Relaxed surfaces of Fe2Se3 (Pmmn)

Miller indices refer to the conventional cell with roughly a = 11.6 Å, b = 3.9 Å, c = 5.8 Å. A slab's termination, or an adsorbate's site, needn't be the most stable one. Unless it was free, the lattice is the bulk crystal's, which may come from another functional.

A (011) slab (16 Fe and 24 Se atoms), relaxed in r2SCAN:
40
Lattice="6.9426 0 0 0 11.3737 0 0 0 25.1276" pbc="T T F"
Se 0.551 2.843 6.651
Se 4.174 8.53 7.478
Se 3.952 0.846 7.803
Se 3.952 4.84 7.802
Se 0.469 6.242 7.921
Se 0.468 10.818 7.922
Fe 6.305 1.434 7.97
Fe 6.305 4.253 7.969
Fe 5.203 6.73 8.421
Fe 5.202 10.33 8.423
Fe 4.327 1.007 10.186
Se 5.89 2.842 10.212
Fe 4.329 4.677 10.183
Se 5.343 6.654 10.886
Se 5.343 10.405 10.887
Se 2.083 0.936 11.049
Se 2.086 4.745 11.051
Se 1.755 8.527 11.076
Fe 3.089 6.77 11.684
Fe 3.088 10.285 11.682
Fe 2.452 1.083 13.443
Fe 2.453 4.598 13.446
Se 3.786 2.84 14.051
Se 3.458 6.623 14.079
Se 3.455 10.432 14.077
Se 0.198 0.967 14.242
Se 0.198 4.718 14.241
Fe 1.214 6.694 14.942
Se 6.594 8.529 14.915
Fe 1.212 10.364 14.944
Fe 0.338 1.043 16.706
Fe 0.339 4.643 16.705
Se 5.073 0.556 17.207
Se 5.074 5.131 17.206
Fe 6.179 7.121 17.158
Fe 6.178 9.94 17.159
Se 1.589 6.533 17.324
Se 1.589 10.527 17.326
Se 1.368 2.843 17.65
Se 4.991 8.53 18.477

A (001) slab (8 Fe and 12 Se atoms), relaxed in r2SCAN:
20
Lattice="3.8056 0 0 0 11.3737 0 0 0 23.0947" pbc="T T F"
Se 2.854 2.844 7.069
Se 2.854 6.613 7.276
Se 2.854 10.448 7.276
Fe 2.854 1.069 8.501
Fe 2.854 4.618 8.501
Fe 0.951 6.756 8.786
Fe 0.951 10.305 8.786
Se 0.951 0.924 10.013
Se 0.951 4.762 10.013
Se 0.951 8.53 10.223
Se 2.854 2.843 12.872
Se 2.854 6.611 13.082
Se 2.854 10.449 13.082
Fe 2.854 1.069 14.308
Fe 2.854 4.618 14.309
Fe 0.951 6.756 14.594
Fe 0.951 10.304 14.594
Se 0.951 0.926 15.819
Se 0.951 4.761 15.819
Se 0.951 8.53 16.026

A (111) slab (16 Fe and 24 Se atoms, net moment 1.8 μB), relaxed in r2SCAN with the first 15 atoms held:
40
Lattice="6.9426 0 0 2.086 11.8107 0 0 0 25.9052" pbc="T T F"
Se 6.832 6.088 11.043
Fe 1.09 4.166 11.322
Fe 2.366 10.031 11.469
Se 3.395 7.93 11.582
Se 7.003 9.687 12.166
Fe 8.032 7.586 12.279
Fe 7.222 1.64 12.426
Se 3.566 11.529 12.705
Se 4.917 1.572 13.2
Se 1.309 3.377 13.613
Se 4.746 5.231 14.108
Fe 5.946 3.309 14.387
Fe 7.222 9.173 14.534
Se 1.309 7.072 14.647
Se 4.917 8.829 15.231
Se 2.872 3.651 7.237
Se 1.356 7.042 8.227
Se 4.861 7.007 8.245
Fe 3.082 5.523 8.539
Se 4.174 10.374 8.521
Fe 3.107 8.253 9.078
Se 1.86 10.404 9.083
Fe 2.709 2.827 9.374
Se 3.941 0.947 9.791
Se 7.272 2.272 10.021
Fe 1.805 0.261 10.338
Se 3.38 4.536 10.795
Fe 5.987 6.702 15.445
Fe 5.17 0.788 15.497
Se 8.34 10.568 16.001
Se 2.821 0.861 16.071
Fe 3.823 3.002 16.211
Fe 6.003 10.61 16.636
Se 6.157 2.557 16.664
Fe 3.936 5.869 16.944
Se 2.502 4.197 17.59
Fe 4.986 8.23 17.635
Se 6.201 6.205 17.736
Se 2.808 7.613 17.954
Se 5.665 10.047 18.823

A (110) slab (16 Fe and 24 Se atoms), relaxed in r2SCAN with the first 16 atoms held:
40
Lattice="5.8067 0 0 0 11.9935 0 0 0 27.358" pbc="T T F"
Fe 5.667 4.292 11.311
Fe 0.139 10.289 11.311
Se 4.233 5.976 11.875
Se 1.574 11.973 11.875
Fe 0.139 1.664 12.438
Fe 5.667 7.66 12.438
Se 1.37 3.553 13.07
Se 4.436 9.549 13.07
Se 4.436 1.196 14.288
Se 1.37 7.192 14.288
Fe 5.667 3.085 14.92
Fe 0.139 9.082 14.92
Se 4.233 4.769 15.483
Se 1.574 10.766 15.483
Fe 0.139 0.456 16.047
Fe 5.667 6.453 16.047
Se 4.244 3.961 7.401
Se 1.562 9.958 7.401
Se 1.505 1.618 7.764
Se 4.302 7.615 7.764
Fe 5.005 5.676 8.694
Fe 0.802 11.673 8.694
Fe 0.047 3.062 8.781
Fe 5.76 9.059 8.781
Se 1.334 4.899 9.524
Se 4.473 10.896 9.524
Se 4.459 2.393 10.701
Se 1.348 8.39 10.701
Se 1.347 2.355 16.657
Se 4.459 8.352 16.657
Se 1.334 5.845 17.833
Se 4.472 11.842 17.833
Fe 5.76 1.686 18.577
Fe 0.047 7.682 18.577
Fe 5.005 5.068 18.663
Fe 0.802 11.065 18.663
Se 4.301 3.13 19.593
Se 1.505 9.126 19.593
Se 1.562 0.786 19.956
Se 4.245 6.783 19.956
